Relaxed structures: Cmcm SrSn(010) on P4/mmm TiAlN2(001) [rock salt (100)]

5 cells of SrSn(010) on 13 of TiAlN2(001), with [101] along [120]; the film is strained by +1.0% and −3.6% in the plane and +0.8% along its normal. The learned potential PET-MAD placed the film on the substrate, for up to three pairs of terminations. DFT then relaxed up to 6 Å on each side of the interface, with the rest of the substrate held and the rest of the film rigid, and the same atoms of each slab alone.

The interface (39 Al, 78 N, 20 Sn, 20 Sr and 39 Ti atoms), relaxed in r2SCAN+rVV10:
196
Lattice="2.9234 5.8468 0 -14.6169 8.7701 0 0 0 35.84" pbc="T T F"
Al 0 0.003 6.84
N -1.466 1.462 6.753
Al -2.924 2.926 6.84
Al 0 2.926 6.84
N -4.39 4.386 6.753
N -1.466 4.386 6.753
N 1.457 4.386 6.753
Al -8.771 5.849 6.84
Al -5.847 5.849 6.84
Al -2.924 5.849 6.84
Al 0 5.849 6.84
N -10.236 7.309 6.753
N -7.313 7.309 6.753
N -4.39 7.309 6.753
N -1.466 7.309 6.753
Al -11.694 8.773 6.84
Al -8.771 8.773 6.84
Al -5.847 8.773 6.84
Al -2.924 8.773 6.84
N -13.16 10.232 6.753
N -10.236 10.232 6.753
N -7.313 10.232 6.753
N -4.39 10.232 6.753
Al -11.694 11.696 6.84
Al -8.77 11.696 6.84
N -10.236 13.156 6.753
N -0.001 0 8.918
Ti -1.462 1.462 8.912
N -2.924 2.923 8.918
N -0.001 2.923 8.918
Ti -7.309 4.385 8.912
Ti -4.385 4.385 8.912
Ti -1.462 4.385 8.912
Ti 1.461 4.385 8.912
N -8.771 5.846 8.918
N -5.847 5.846 8.918
N -2.924 5.847 8.918
N -0.001 5.846 8.918
Ti -10.232 7.308 8.912
Ti -7.309 7.308 8.912
Ti -4.385 7.308 8.912
Ti -1.462 7.308 8.912
N -11.694 8.77 8.918
N -8.771 8.77 8.918
N -5.847 8.77 8.918
N -2.924 8.77 8.918
Ti -13.156 10.232 8.912
Ti -10.232 10.232 8.912
Ti -7.309 10.232 8.912
N -11.694 11.693 8.918
N -8.771 11.693 8.918
Ti -10.232 13.155 8.912
Al 0 0 10.996
N -1.462 1.462 10.996
Al -2.923 2.923 10.996
Al 0 2.923 10.996
N -7.308 4.385 10.996
N -4.385 4.385 10.996
N -1.462 4.385 10.996
N 1.462 4.385 10.996
Al -8.77 5.847 10.996
Al -5.847 5.847 10.996
Al -2.923 5.847 10.996
Al 0 5.847 10.996
N -10.232 7.308 10.996
N -7.308 7.308 10.996
N -4.385 7.308 10.996
N -1.462 7.308 10.996
Al -11.693 8.77 10.996
Al -8.77 8.77 10.996
Al -5.847 8.77 10.996
Al -2.923 8.77 10.996
N -13.155 10.232 10.996
N -10.232 10.232 10.996
N -7.308 10.232 10.996
Al -11.694 11.694 10.996
Al -8.77 11.694 10.996
N -10.232 13.155 10.996
Ti -1.449 1.469 13.092
N -2.925 2.923 13.081
N 0.002 2.927 13.073
Ti -7.299 4.392 13.093
Ti -4.386 4.385 13.092
Ti -1.47 4.379 13.094
Ti 1.461 4.382 13.088
N -8.772 5.843 13.075
N -5.845 5.847 13.081
N -2.922 5.846 13.08
N 2.92 5.847 13.076
N 0 5.85 13.085
Ti -10.221 7.307 13.093
Ti -7.32 7.3 13.091
Ti -4.383 7.298 13.09
Ti -1.464 7.32 13.092
N -11.693 8.771 13.084
N -8.767 8.77 13.077
N -5.847 8.767 13.087
N -2.925 8.771 13.08
Ti -13.168 10.232 13.093
Ti -10.233 10.225 13.091
Ti -7.308 10.236 13.087
N -11.695 11.691 13.083
N -8.769 11.696 13.083
Ti -10.23 13.162 13.092
Al 0.019 5.852 15.141
Al -5.859 8.767 15.138
Al 0.006 0.022 15.223
N -1.435 1.472 15.186
Al -2.926 2.949 15.218
Al -0.003 2.905 15.23
N -7.298 4.39 15.178
N -4.386 4.386 15.204
N -1.469 4.379 15.171
N 1.464 4.38 15.178
Al -5.845 5.818 15.22
Al -2.953 5.841 15.21
Al -8.768 5.865 15.23
N -10.218 7.307 15.201
N -7.335 7.297 15.183
N -4.377 7.29 15.172
N -1.467 7.329 15.169
Al -8.779 8.749 15.22
Al -11.694 8.768 15.196
Al -2.896 8.78 15.216
N -13.174 10.233 15.2
N -10.228 10.218 15.156
N -7.313 10.241 15.178
Al -11.737 11.697 15.173
Al -8.727 11.692 15.179
N -10.235 13.17 15.157
N 0.004 5.851 17.07
N -5.852 8.765 17.061
N -2.908 2.953 17.229
Ti -1.46 4.446 17.226
N -5.864 5.82 17.237
Ti -4.441 7.302 17.239
Ti -1.403 7.313 17.23
N -11.695 8.769 17.197
Ti -10.279 10.247 17.163
N -11.687 11.706 17.161
N -8.78 11.678 17.183
Ti -10.192 13.135 17.165
Ti -1.464 1.407 17.321
N -0.027 2.927 17.312
Ti 1.432 4.385 17.304
N -8.746 5.85 17.302
N -2.926 5.875 17.262
Ti -7.305 7.359 17.302
N -2.915 8.741 17.275
N -8.798 8.796 17.293
Ti -7.273 10.233 17.293
Ti -4.393 10.171 17.251
N -11.664 14.593 17.304
Ti -10.229 7.278 17.424
Ti -13.158 10.273 17.408
Ti -4.385 4.387 17.487
Sn -5.988 8.613 19.833
Sn 0.206 6.105 19.952
Sr -1.067 3.127 20.084
Sr -7.617 5.733 20.102
Sr -2.899 7.37 20.055
Sr -9.171 9.65 20.067
Sr -11.204 13.889 20.066
Sn -10.829 6.828 20.542
Sn -12.459 10.862 20.501
Sn -4.348 4.437 20.594
Sn -3.444 2.296 22.412
Sn 1.19 4.198 22.429
Sn -5.242 6.584 22.415
Sn -6.963 10.554 22.444
Sn -11.657 8.85 22.489
Sr -2.05 5.286 23.175
Sr -8.454 7.658 23.245
Sr -3.732 9.449 23.181
Sr -10.187 11.766 23.161
Sr -0.234 1.247 23.251
Sr -3.47 2.404 25.932
Sr 1.207 4.158 25.932
Sr -5.224 6.497 25.932
Sr -11.655 8.835 25.932
Sr -6.978 10.59 25.932
Sn -0.253 1.233 26.665
Sn -2.007 5.326 26.665
Sn -8.438 7.665 26.665
Sn -3.761 9.419 26.665
Sn -10.192 11.757 26.665
Sn -1.134 3.279 28.616
Sn -7.565 5.618 28.616
Sn -2.888 7.372 28.616
Sn -9.319 9.711 28.616
Sn -11.073 13.803 28.616
Sr -4.346 4.448 29.157
Sr 0.331 6.202 29.157
Sr -10.778 6.787 29.157
Sr -6.1 8.541 29.157
Sr -12.532 10.88 29.157

The strained slab of Cmcm SrSn(010) alone (20 Sn and 20 Sr atoms), relaxed in r2SCAN+rVV10:
40
Lattice="2.9234 5.8468 0 -14.6169 8.7701 0 0 0 22.4" pbc="T T F"
Sr -1.143 3.278 6.588
Sr -7.575 5.617 6.588
Sr -2.897 7.371 6.588
Sr -9.328 9.71 6.588
Sr -11.082 13.803 6.588
Sn -4.359 4.448 7.169
Sn 0.318 6.202 7.17
Sn -10.791 6.787 7.17
Sn -6.113 8.54 7.169
Sn -12.544 10.879 7.169
Sn -3.482 2.401 9.1
Sn 1.195 4.155 9.1
Sn -5.236 6.494 9.099
Sn -11.667 8.832 9.1
Sn -6.99 10.586 9.1
Sr -0.266 1.231 9.827
Sr -2.021 5.324 9.827
Sr -8.451 7.663 9.827
Sr -3.774 9.417 9.827
Sr -10.205 11.755 9.827
Sr -3.479 2.397 12.557
Sr 1.198 4.151 12.557
Sr -5.233 6.49 12.557
Sr -11.665 8.829 12.557
Sr -6.987 10.583 12.557
Sn -0.262 1.227 13.29
Sn -2.016 5.319 13.29
Sn -8.448 7.658 13.29
Sn -3.77 9.412 13.29
Sn -10.202 11.751 13.29
Sn -1.143 3.273 15.241
Sn -7.575 5.611 15.241
Sn -2.897 7.365 15.241
Sn -9.329 9.704 15.241
Sn -11.083 13.797 15.241
Sr -4.356 4.442 15.782
Sr 0.322 6.196 15.782
Sr -10.787 6.78 15.782
Sr -6.11 8.534 15.782
Sr -12.541 10.873 15.782

The interface (39 Al, 78 N, 20 Sn, 20 Sr and 39 Ti atoms), relaxed in r2SCAN+rVV10:
196
Lattice="2.9234 5.8468 0 -14.6169 8.7701 0 0 0 35.84" pbc="T T F"
Ti -1.467 1.46 6.818
N -2.929 2.923 6.768
N -0.005 2.923 6.768
Ti -4.39 4.384 6.818
Ti -1.467 4.384 6.818
Ti 1.457 4.384 6.818
N -8.775 5.846 6.768
N -5.852 5.846 6.768
N -2.929 5.846 6.768
N -0.005 5.846 6.768
N 2.918 5.846 6.768
Ti -10.237 7.307 6.818
Ti -7.313 7.307 6.818
Ti -4.39 7.307 6.818
Ti -1.467 7.307 6.818
N -11.699 8.77 6.768
N -8.775 8.77 6.768
N -5.852 8.77 6.768
N -2.929 8.77 6.768
Ti -13.16 10.231 6.818
Ti -10.237 10.23 6.818
Ti -7.314 10.231 6.818
Ti -4.39 10.231 6.818
N -11.699 11.693 6.768
N -8.775 11.693 6.768
Ti -10.237 13.154 6.818
Al 0 0 8.825
N -1.463 1.462 8.825
Al -2.923 2.924 8.825
Al 0 2.924 8.825
N -7.31 4.385 8.825
N -4.386 4.385 8.825
N -1.463 4.385 8.825
N 1.46 4.385 8.825
Al -8.77 5.847 8.825
Al -5.846 5.847 8.825
Al -2.923 5.847 8.825
Al 0 5.847 8.825
N -10.233 7.309 8.825
N -7.31 7.309 8.825
N -4.386 7.309 8.825
N -1.463 7.309 8.825
Al -11.693 8.77 8.825
Al -8.77 8.77 8.825
Al -5.846 8.77 8.825
Al -2.923 8.77 8.825
N -13.156 10.232 8.825
N -10.233 10.232 8.825
N -7.31 10.232 8.825
Al -11.693 11.694 8.825
Al -8.77 11.694 8.825
N -10.233 13.155 8.825
N 0 0 10.905
Ti -1.462 1.462 10.905
N -2.923 2.923 10.905
N 0 2.923 10.905
Ti -7.308 4.385 10.905
Ti -4.385 4.385 10.905
Ti -1.462 4.385 10.905
Ti 1.462 4.385 10.905
N -8.77 5.847 10.905
N -5.847 5.847 10.905
N -2.923 5.847 10.905
N 0 5.847 10.905
Ti -10.232 7.308 10.905
Ti -7.308 7.308 10.905
Ti -4.385 7.308 10.905
Ti -1.462 7.308 10.905
N -11.693 8.77 10.905
N -8.77 8.77 10.905
N -5.847 8.77 10.905
N -2.923 8.77 10.905
Ti -13.155 10.232 10.905
Ti -10.232 10.232 10.905
Ti -7.308 10.232 10.905
N -11.694 11.694 10.905
N -8.77 11.694 10.905
Ti -10.232 13.155 10.905
N -1.466 1.46 12.998
Al -2.923 2.93 13.009
Al -0.002 2.921 12.991
N -4.38 4.38 12.999
N -1.469 4.389 12.997
N 1.464 4.392 12.989
Al -8.772 5.85 13.016
Al -5.846 5.847 12.991
Al -2.925 5.841 13.012
Al 0.003 5.85 13.011
Al 2.921 5.847 13.015
N -10.232 7.313 13.009
N -7.317 7.314 12.994
N -4.381 7.311 12.995
N -1.461 7.311 12.983
Al -11.692 8.775 13.005
Al -8.774 8.765 13.007
Al -5.845 8.772 13.016
Al -2.926 8.77 13.01
N -13.15 10.225 12.995
N -10.232 10.226 13.007
N -7.314 10.235 12.989
N -4.387 10.228 12.992
Al -11.693 11.691 13.018
Al -8.771 11.695 13.014
N -10.226 13.155 12.991
N 0.001 2.924 15.029
N -5.848 5.849 15.031
Ti -1.419 1.498 15.116
N -2.929 2.925 15.102
Ti -1.443 4.341 15.115
Ti -7.248 4.412 15.102
Ti -4.41 4.423 15.121
Ti 1.404 4.364 15.094
N -8.772 5.837 15.083
N -2.917 5.848 15.088
N 2.917 5.838 15.087
N 0 5.855 15.086
Ti -10.229 7.339 15.136
Ti -7.294 7.279 15.111
Ti -4.428 7.274 15.106
Ti -1.458 7.316 15.075
N -11.702 8.777 15.128
N -8.763 8.766 15.128
N -5.843 8.778 15.07
N -2.926 8.763 15.095
Ti -10.243 10.197 15.129
Ti -7.341 10.228 15.089
Ti -13.18 10.253 15.116
N -11.692 11.704 15.066
N -8.773 11.693 15.105
Ti -10.192 13.172 15.094
Al -5.874 8.771 17.038
Al -11.726 11.74 17.02
Al -2.925 2.878 17.114
Al -8.74 5.794 17.061
Al -0.04 5.843 17.097
Al -2.918 5.899 17.077
N -1.464 7.306 17.149
Al -14.594 8.759 17.077
Al -2.889 8.768 17.124
Al -8.729 8.802 17.248
N -7.287 10.236 17.18
Al -8.775 11.689 17.17
N -10.255 13.142 17.192
N -1.48 1.425 17.328
N -4.35 4.383 17.321
N -1.493 4.403 17.305
N 1.472 4.418 17.254
N -10.206 7.28 17.326
N -7.309 7.302 17.274
N -4.379 7.342 17.308
Al -11.732 8.752 17.297
N -4.4 10.192 17.273
N -13.152 10.253 17.281
N -10.262 10.265 17.309
Al 0.03 2.963 17.647
Al -5.868 5.844 17.644
Sr -3.025 4.506 19.968
Sr 1.615 6.313 19.987
Sr -9.553 6.906 19.976
Sr -4.705 8.588 19.973
Sr -11.074 10.892 19.954
Sn 0.264 3.324 20.599
Sn -6.258 5.691 20.602
Sn -1.557 7.445 20.597
Sn -12.69 8.044 20.561
Sn -7.95 9.768 20.58
Sn -5.332 3.654 22.512
Sn -0.691 5.379 22.499
Sn -7.087 7.744 22.509
Sn -13.524 10.06 22.511
Sn -8.862 11.835 22.512
Sr -2.119 2.456 23.227
Sr -3.896 6.576 23.231
Sr -10.314 8.906 23.245
Sr -5.635 10.669 23.182
Sr -12.077 12.988 23.181
Sr -5.346 3.641 25.954
Sr -0.669 5.395 25.954
Sr -7.1 7.734 25.954
Sr -13.532 10.073 25.954
Sr -8.854 11.827 25.954
Sn -2.129 2.47 26.687
Sn -3.883 6.563 26.687
Sn -10.314 8.902 26.687
Sn -5.637 10.656 26.687
Sn -12.068 12.995 26.687
Sn -3.01 4.516 28.638
Sn 1.668 6.27 28.638
Sn -9.441 6.855 28.638
Sn -4.764 8.609 28.638
Sn -11.195 10.948 28.638
Sr 0.209 3.347 29.179
Sr -6.222 5.686 29.179
Sr -1.545 7.44 29.179
Sr -12.654 8.024 29.179
Sr -7.976 9.778 29.179
